Relaxed structures from a DFT study of Pb on Si's site at the 90° Shockley partial in Si (Fd-3m)

They can include metastable forms and reference structures, such as a clean host or a free molecule. Learned potentials proposed many of the starting structures, and made any amorphous part.

The defect in the dipole's cell (PbSi575), relaxed in r2SCAN:
576
Lattice="18.8602 -18.9094 0.0129 21.0645 18.9094 -0.0214 0 0 15.3992" pbc="T T T"
Si 19.645 -16.148 0.019
Si 21.832 -15.346 0.019
Si 15.078 -12.994 0.016
Si 21.74 -12.989 0.014
Si 17.298 -12.199 0.017
Si 23.924 -12.16 0.012
Si 10.55 -9.86 0.017
Si 17.265 -9.834 0.013
Si 23.899 -9.82 0.008
Si 19.49 -9.05 0.012
Si 19.52 -6.691 0.011
Si 26.127 -6.701 0.001
Si 8.258 -5.877 0.011
Si 15.07 -5.895 0.005
Si 21.748 -5.902 0.008
Si 28.34 -5.937 0.023
Si 28.383 -3.593 0.032
Si 15.166 -3.529 0.005
Si 21.852 -3.544 0.008
Si 3.679 -2.754 0.021
Si 17.439 -2.757 0.005
Si 24.087 -2.755 0
Si 17.733 -0.408 0.014
Si 1.083 0.398 0.031
Si 19.97 0.395 -0.004
Si 20.238 2.746 0.013
Si 34.061 2.707 0.035
Si 7.34 2.792 0.001
Si 13.74 2.894 0.016
Si 22.48 3.544 0.019
Si 15.949 3.604 0.007
Si 36.258 3.552 0.019
Si 29.369 5.832 0.016
Si 16.014 5.938 0.009
Si 22.613 5.902 0.005
Si 31.614 6.648 0.001
Si 18.225 6.709 0.003
Si 24.861 6.679 0.005
Si 24.891 9.048 0.004
Si 11.644 9.061 -0.01
Si 18.248 9.055 0.005
Si 13.85 9.822 0.025
Si 20.456 9.848 -0.001
Si 27.119 9.854 0.028
Si 20.423 12.204 -0.003
Si 27.097 12.223 0.009
Si 16.024 12.933 -0.008
Si 22.63 12.996 -0.004
Si 22.537 15.355 -0.006
Si 18.109 16.13 -0.007
Si 3.349 -0.395 0.081
Si 7.629 0.43 0.071
Si 29.343 3.428 0.087
Si 13.829 12.154 0.058
Si 30.601 -2.88 0.17
Si 13.346 0.612 0.263
Si 31.146 -0.648 0.692
Si 11.132 0.617 1.254
Si 33.352 -0.618 1.674
Si 11.718 -3.423 1.806
Si 10.575 2.868 1.759
Si 18.541 -15.342 1.95
Si 18.428 -12.986 1.939
Si 25.025 -12.958 1.923
Si 13.901 -12.254 1.939
Si 20.634 -12.195 1.937
Si 13.895 -9.861 1.93
Si 20.6 -9.84 1.933
Si 27.187 -9.82 1.907
Si 16.134 -9.061 1.939
Si 29.406 -9.099 1.926
Si 9.43 -9.038 1.943
Si 22.808 -9.041 1.935
Si 29.402 -6.78 1.934
Si 16.167 -6.685 1.941
Si 22.836 -6.691 1.932
Si 9.434 -6.634 1.93
Si 18.414 -5.907 1.937
Si 25.051 -5.91 1.926
Si 11.686 -5.822 1.869
Si 25.141 -3.558 1.927
Si 18.517 -3.544 1.94
Si 33.755 -2.909 1.935
Si 20.769 -2.752 1.93
Si 14.055 -2.701 1.908
Si 21.043 -0.401 1.913
Si 27.613 -0.43 1.881
Si 23.315 0.389 1.862
Si 37.718 0.401 1.92
Si 23.616 2.738 1.917
Si 4.079 2.763 1.933
Si 16.956 2.754 1.94
Si 32.742 3.385 1.933
Si 19.179 3.546 1.939
Si 25.914 3.488 1.91
Si 6.229 3.61 1.904
Si 12.708 3.73 1.92
Si 32.725 5.8 1.921
Si 19.294 5.901 1.93
Si 25.989 5.866 1.918
Si 12.733 6.037 1.93
Si 14.949 6.736 1.934
Si 21.519 6.698 1.929
Si 8.343 6.768 1.862
Si 28.266 9.033 1.937
Si 14.955 9.062 1.944
Si 21.554 9.058 1.928
Si 17.154 9.844 1.93
Si 23.778 9.847 1.927
Si 17.12 12.185 1.93
Si 23.754 12.213 1.925
Si 19.311 12.986 1.924
Si 25.974 13.02 1.932
Si 19.214 15.336 1.918
Si 21.398 16.143 1.918
Si 21.087 18.502 1.929
Si 16.347 -16.146 1.952
Si 31.598 -6.026 2.026
Si 4.831 -3.526 1.952
Si 27.358 -2.788 1.958
Si 7.056 -2.702 1.957
Si 14.525 -0.373 2.01
Si 4.48 0.417 2.001
Si 16.742 0.4 1.962
Si 28.251 6.63 1.955
Si 31.583 -3.705 2.099
Si 6.793 -0.336 2.107
Si 30.388 2.643 2.056
Si 29.811 0.334 2.327
Si 11.23 -0.341 3.461
Si 34.26 0.333 3.685
Si 9.467 3.684 3.695
Si 26.091 -9.07 3.839
Si 12.776 -9.031 3.846
Si 26.094 -6.743 3.85
Si 12.792 -6.631 3.824
Si 24.075 -2.76 3.847
Si 10.657 -2.648 3.753
Si 24.293 -0.405 3.822
Si 36.572 -0.419 3.788
Si 1.107 0.407 3.848
Si 26.513 0.367 3.773
Si 33.996 2.701 3.829
Si 13.676 2.782 3.827
Si 22.52 3.538 3.843
Si 36.22 3.532 3.837
Si 22.628 5.903 3.846
Si 9.45 6.008 3.764
Si 24.876 6.682 3.842
Si 24.91 9.059 3.845
Si 20.413 12.194 3.849
Si 27.145 12.256 3.846
Si 22.619 12.986 3.847
Si 22.519 15.343 3.842
Si 18.111 16.143 3.841
Si 19.662 -16.143 3.871
Si 21.843 -15.339 3.871
Si 15.069 -13.011 3.858
Si 21.738 -12.989 3.863
Si 17.292 -12.212 3.861
Si 23.929 -12.192 3.857
Si 10.547 -9.87 3.862
Si 17.264 -9.847 3.859
Si 23.892 -9.85 3.855
Si 19.489 -9.059 3.858
Si 19.522 -6.7 3.856
Si 28.309 -6.043 3.854
Si 15.054 -5.87 3.863
Si 21.746 -5.905 3.855
Si 8.321 -5.801 3.864
Si 28.331 -3.737 3.863
Si 34.822 -3.619 3.886
Si 15.126 -3.493 3.869
Si 21.849 -3.55 3.851
Si 8.309 -3.386 3.854
Si 3.653 -2.759 3.865
Si 17.42 -2.743 3.866
Si 3.337 -0.4 3.872
Si 17.72 -0.394 3.921
Si 13.426 0.425 3.901
Si 19.991 0.395 3.871
Si 20.267 2.747 3.854
Si 26.983 2.696 3.875
Si 7.295 2.895 3.857
Si 15.89 3.554 3.857
Si 29.356 5.821 3.913
Si 15.99 5.905 3.859
Si 31.609 6.633 3.853
Si 18.205 6.688 3.852
Si 11.642 6.771 3.852
Si 18.236 9.037 3.852
Si 11.639 9.09 3.859
Si 13.859 9.805 3.879
Si 20.443 9.839 3.852
Si 27.149 9.862 3.854
Si 13.848 12.124 3.911
Si 16.023 12.949 3.865
Si 30.467 -2.879 4.026
Si 29.323 3.42 3.983
Si 7.703 0.605 4.124
Si 29.908 -0.627 4.531
Si 9.905 0.609 5.124
Si 27.693 -0.619 5.521
Si 10.442 2.852 5.628
Si 11.708 -3.434 5.738
Si 33.415 -0.435 5.717
Si 37.703 0.394 5.707
Si 8.357 6.748 5.714
Si 21.107 18.51 5.744
Si 16.318 -16.155 5.782
Si 18.521 -15.354 5.79
Si 18.417 -12.996 5.79
Si 25.024 -12.943 5.796
Si 13.944 -12.206 5.782
Si 20.625 -12.206 5.789
Si 20.589 -9.851 5.786
Si 13.916 -9.83 5.77
Si 27.195 -9.829 5.76
Si 22.797 -9.059 5.779
Si 29.4 -9.068 5.794
Si 9.429 -9.045 5.788
Si 16.151 -9.047 5.781
Si 16.181 -6.68 5.777
Si 22.817 -6.714 5.781
Si 29.398 -6.747 5.802
Si 9.433 -6.644 5.785
Si 31.606 -6.015 5.84
Si 18.425 -5.906 5.78
Si 25.028 -5.945 5.775
Si 11.68 -5.831 5.762
Si 25.089 -3.61 5.777
Si 4.816 -3.543 5.778
Si 18.531 -3.547 5.778
Si 27.299 -2.901 5.768
Si 20.781 -2.752 5.778
Si 33.705 -2.799 5.786
Si 7.026 -2.705 5.77
Si 14.015 -2.695 5.817
Si 21.061 -0.403 5.788
Si 4.319 0.411 5.824
Si 16.582 0.406 5.843
Si 23.3 0.401 5.77
Si 16.943 2.748 5.78
Si 4.084 2.775 5.785
Si 23.594 2.751 5.779
Si 19.175 3.538 5.769
Si 25.871 3.525 5.779
Si 32.865 3.505 5.784
Si 6.239 3.632 5.802
Si 12.654 3.584 5.755
Si 12.702 5.928 5.763
Si 19.292 5.897 5.775
Si 25.972 5.892 5.779
Si 32.787 5.879 5.772
Si 14.914 6.693 5.786
Si 21.52 6.689 5.77
Si 28.229 6.665 5.808
Si 14.938 9.031 5.802
Si 21.553 9.049 5.772
Si 28.256 9.053 5.786
Si 17.145 9.813 5.778
Si 23.779 9.835 5.77
Si 17.123 12.154 5.776
Si 23.75 12.201 5.768
Si 19.306 12.986 5.773
Si 25.967 13.004 5.765
Si 19.217 15.343 5.768
Si 21.404 16.147 5.768
Si 31.585 -3.697 5.891
Si 6.527 -0.371 5.884
Si 14.261 -0.334 5.946
Si 30.638 2.676 5.869
Si 31.229 0.365 6.174
Si 9.813 -0.371 7.309
Si 26.772 0.325 7.536
Si 10.408 -2.678 7.595
Si 24.447 -0.414 7.638
Si 34.523 0.368 7.602
Si 9.464 3.677 7.588
Si 9.442 6 7.642
Si 19.645 -16.148 7.719
Si 21.832 -15.346 7.72
Si 15.078 -12.993 7.713
Si 21.74 -12.989 7.714
Si 17.297 -12.199 7.716
Si 23.924 -12.161 7.712
Si 10.55 -9.861 7.714
Si 17.265 -9.834 7.711
Si 23.899 -9.82 7.708
Si 12.786 -9.05 7.696
Si 19.49 -9.05 7.711
Si 26.107 -9.04 7.685
Si 12.814 -6.665 7.674
Si 19.52 -6.691 7.71
Si 26.127 -6.701 7.699
Si 8.258 -5.877 7.707
Si 15.07 -5.895 7.704
Si 21.748 -5.902 7.707
Si 28.34 -5.937 7.722
Si 28.385 -3.594 7.728
Si 34.809 -3.636 7.687
Si 8.184 -3.505 7.697
Si 15.166 -3.53 7.703
Si 21.851 -3.544 7.707
Si 3.679 -2.754 7.72
Si 17.439 -2.757 7.702
Si 24.086 -2.756 7.699
Si 17.732 -0.408 7.71
Si 36.73 -0.414 7.664
Si 1.083 0.398 7.731
Si 19.968 0.395 7.69
Si 20.238 2.746 7.697
Si 27.021 2.686 7.665
Si 34.054 2.708 7.697
Si 7.341 2.792 7.702
Si 13.74 2.894 7.716
Si 29.338 3.427 7.711
Si 22.48 3.545 7.689
Si 15.949 3.604 7.706
Si 36.251 3.553 7.695
Si 29.366 5.83 7.719
Si 16.014 5.938 7.71
Si 22.612 5.903 7.7
Si 31.612 6.646 7.695
Si 11.646 6.74 7.683
Si 18.225 6.709 7.702
Si 24.859 6.68 7.703
Si 24.89 9.049 7.7
Si 11.644 9.062 7.691
Si 18.249 9.054 7.705
Si 13.85 9.823 7.727
Si 20.456 9.848 7.698
Si 27.119 9.853 7.7
Si 20.423 12.204 7.697
Si 27.098 12.222 7.693
Si 16.022 12.938 7.69
Si 22.63 12.996 7.695
Si 22.537 15.355 7.694
Si 18.106 16.132 7.691
Si 30.605 -2.882 7.848
Si 3.348 -0.395 7.782
Si 7.63 0.43 7.772
Si 13.828 12.156 7.76
Si 13.346 0.613 7.962
Si 31.141 -0.646 8.346
Si 11.133 0.618 8.954
Si 33.341 -0.61 9.36
Si 11.719 -3.419 9.504
Si 10.577 2.869 9.46
Si 16.331 -16.146 9.642
Si 18.53 -15.344 9.645
Si 18.425 -12.987 9.639
Si 25.025 -12.958 9.623
Si 13.899 -12.254 9.637
Si 20.632 -12.197 9.637
Si 13.895 -9.859 9.629
Si 20.598 -9.841 9.633
Si 27.188 -9.819 9.607
Si 16.134 -9.061 9.638
Si 29.406 -9.096 9.626
Si 9.433 -9.03 9.638
Si 22.806 -9.043 9.634
Si 29.402 -6.776 9.633
Si 16.166 -6.685 9.64
Si 22.834 -6.693 9.631
Si 9.436 -6.628 9.627
Si 18.413 -5.908 9.636
Si 25.05 -5.912 9.624
Si 11.689 -5.817 9.567
Si 25.14 -3.561 9.626
Si 4.832 -3.53 9.649
Si 18.514 -3.545 9.638
Si 33.75 -2.899 9.631
Si 20.764 -2.755 9.628
Si 14.057 -2.699 9.607
Si 21.034 -0.403 9.608
Si 27.612 -0.431 9.581
Si 23.303 0.385 9.556
Si 37.71 0.402 9.616
Si 30.485 2.567 9.576
Si 23.578 2.739 9.597
Si 4.078 2.763 9.634
Si 16.961 2.755 9.636
Si 32.776 3.379 9.602
Si 19.186 3.545 9.631
Si 25.856 3.492 9.582
Si 6.228 3.61 9.605
Si 12.71 3.73 9.621
Si 32.722 5.801 9.615
Si 19.295 5.9 9.628
Si 25.983 5.872 9.621
Si 12.734 6.037 9.631
Si 14.949 6.737 9.635
Si 21.519 6.697 9.626
Si 28.235 6.681 9.629
Si 8.343 6.769 9.562
Si 14.955 9.064 9.646
Si 21.555 9.057 9.626
Si 28.256 9.067 9.617
Si 17.154 9.845 9.629
Si 23.779 9.848 9.624
Si 17.119 12.187 9.628
Si 23.755 12.213 9.623
Si 19.31 12.987 9.623
Si 25.977 13.015 9.625
Si 19.212 15.337 9.616
Si 21.397 16.143 9.617
Si 21.082 18.502 9.627
Si 31.595 -6.013 9.724
Si 27.359 -2.79 9.655
Si 7.057 -2.703 9.656
Si 14.527 -0.371 9.708
Si 4.48 0.416 9.701
Si 16.744 0.401 9.66
Si 31.576 -3.689 9.795
Si 6.792 -0.337 9.807
Si 29.826 0.311 10
Si 11.232 -0.34 11.161
Si 34.25 0.327 11.383
Si 9.468 3.685 11.394
Si 26.091 -9.068 11.539
Si 12.792 -9.007 11.546
Si 26.095 -6.741 11.55
Si 12.801 -6.614 11.524
Si 24.055 -2.785 11.546
Si 10.658 -2.646 11.453
Si 24.251 -0.442 11.518
Si 36.566 -0.419 11.486
Si 26.459 0.308 11.467
Si 1.103 0.405 11.547
Si 33.991 2.694 11.53
Si 13.682 2.783 11.527
Si 22.512 3.54 11.543
Si 36.213 3.529 11.536
Si 22.624 5.903 11.546
Si 9.45 6.009 11.464
Si 24.87 6.688 11.541
Si 31.638 6.684 11.55
Si 24.909 9.064 11.544
Si 20.414 12.193 11.548
Si 27.144 12.26 11.546
Si 22.62 12.986 11.546
Si 22.519 15.342 11.541
Si 18.11 16.143 11.54
Si 19.652 -16.145 11.569
Si 21.836 -15.34 11.57
Si 15.064 -13.013 11.558
Si 21.736 -12.99 11.562
Si 17.288 -12.215 11.561
Si 23.927 -12.192 11.557
Si 17.261 -9.851 11.558
Si 10.569 -9.834 11.561
Si 23.891 -9.85 11.555
Si 19.486 -9.064 11.557
Si 19.516 -6.706 11.556
Si 28.31 -6.038 11.554
Si 15.06 -5.86 11.563
Si 21.739 -5.916 11.555
Si 8.322 -5.799 11.563
Si 28.334 -3.731 11.564
Si 21.833 -3.565 11.55
Si 34.821 -3.618 11.58
Si 15.13 -3.486 11.569
Si 8.31 -3.385 11.554
Si 3.654 -2.763 11.564
Si 17.422 -2.74 11.566
Si 3.335 -0.403 11.571
Si 17.721 -0.392 11.621
Si 13.428 0.426 11.6
Si 19.991 0.395 11.571
Si 26.758 2.627 11.565
Si 20.263 2.747 11.554
Si 7.295 2.895 11.556
Si 15.898 3.553 11.556
Si 15.992 5.905 11.559
Si 29.359 6.04 11.604
Si 18.207 6.687 11.552
Si 11.642 6.773 11.552
Si 18.238 9.036 11.55
Si 11.639 9.092 11.559
Si 13.857 9.814 11.579
Si 20.445 9.837 11.551
Si 27.147 9.87 11.554
Si 13.843 12.135 11.611
Si 16.022 12.951 11.562
Si 30.466 -2.862 11.729
Pb 29.298 3.413 11.721
Si 7.703 0.605 11.823
Si 29.911 -0.604 12.237
Si 9.906 0.609 12.823
Si 27.689 -0.612 13.218
Si 10.444 2.852 13.327
Si 11.71 -3.43 13.439
Si 33.437 -0.453 13.426
Si 37.697 0.393 13.407
Si 8.357 6.749 13.413
Si 21.103 18.51 13.444
Si 16.306 -16.156 13.488
Si 18.512 -15.356 13.492
Si 18.414 -12.997 13.489
Si 25.024 -12.943 13.495
Si 13.943 -12.204 13.483
Si 20.623 -12.207 13.488
Si 20.588 -9.852 13.486
Si 13.918 -9.826 13.47
Si 27.195 -9.828 13.459
Si 22.796 -9.06 13.479
Si 29.4 -9.065 13.494
Si 9.431 -9.037 13.491
Si 16.153 -9.046 13.482
Si 16.181 -6.679 13.478
Si 22.817 -6.715 13.481
Si 29.398 -6.744 13.502
Si 9.434 -6.638 13.486
Si 31.603 -6.003 13.544
Si 18.425 -5.906 13.481
Si 25.028 -5.945 13.475
Si 11.682 -5.826 13.463
Si 25.089 -3.61 13.477
Si 4.817 -3.547 13.48
Si 18.529 -3.548 13.479
Si 27.301 -2.896 13.469
Si 20.778 -2.755 13.479
Si 33.715 -2.811 13.49
Si 7.027 -2.706 13.47
Si 14.017 -2.693 13.518
Si 21.055 -0.405 13.491
Si 4.318 0.41 13.522
Si 16.586 0.407 13.545
Si 23.291 0.398 13.472
Si 16.949 2.748 13.484
Si 4.081 2.774 13.482
Si 23.558 2.753 13.498
Si 19.182 3.538 13.476
Si 25.817 3.526 13.503
Si 32.915 3.511 13.515
Si 6.237 3.632 13.5
Si 12.656 3.584 13.453
Si 12.702 5.929 13.462
Si 19.293 5.897 13.476
Si 25.969 5.896 13.473
Si 32.785 5.886 13.477
Si 14.915 6.693 13.484
Si 21.521 6.688 13.473
Si 28.216 6.715 13.53
Si 14.938 9.032 13.499
Si 21.555 9.048 13.473
Si 28.246 9.088 13.505
Si 17.145 9.813 13.476
Si 23.78 9.836 13.472
Si 17.123 12.154 13.473
Si 23.75 12.201 13.468
Si 19.307 12.985 13.472
Si 25.97 13 13.471
Si 19.217 15.343 13.467
Si 21.404 16.147 13.467
Si 31.582 -3.68 13.599
Si 6.526 -0.372 13.583
Si 14.263 -0.333 13.646
Si 30.762 2.61 13.771
Si 31.259 0.309 13.917
Si 9.813 -0.371 15.008
Si 26.772 0.328 15.236
Si 10.408 -2.678 15.296
Si 24.448 -0.412 15.337
Si 34.528 0.365 15.313
Si 9.464 3.677 15.286
Si 9.442 5.999 15.34
Si 12.787 -9.05 15.397
Si 26.107 -9.039 15.385
Si 12.814 -6.664 15.374
Si 34.816 -3.644 15.391
Si 8.184 -3.505 15.399
Si 36.735 -0.415 15.369
Si 27.025 2.688 15.36
Si 11.646 6.74 15.381
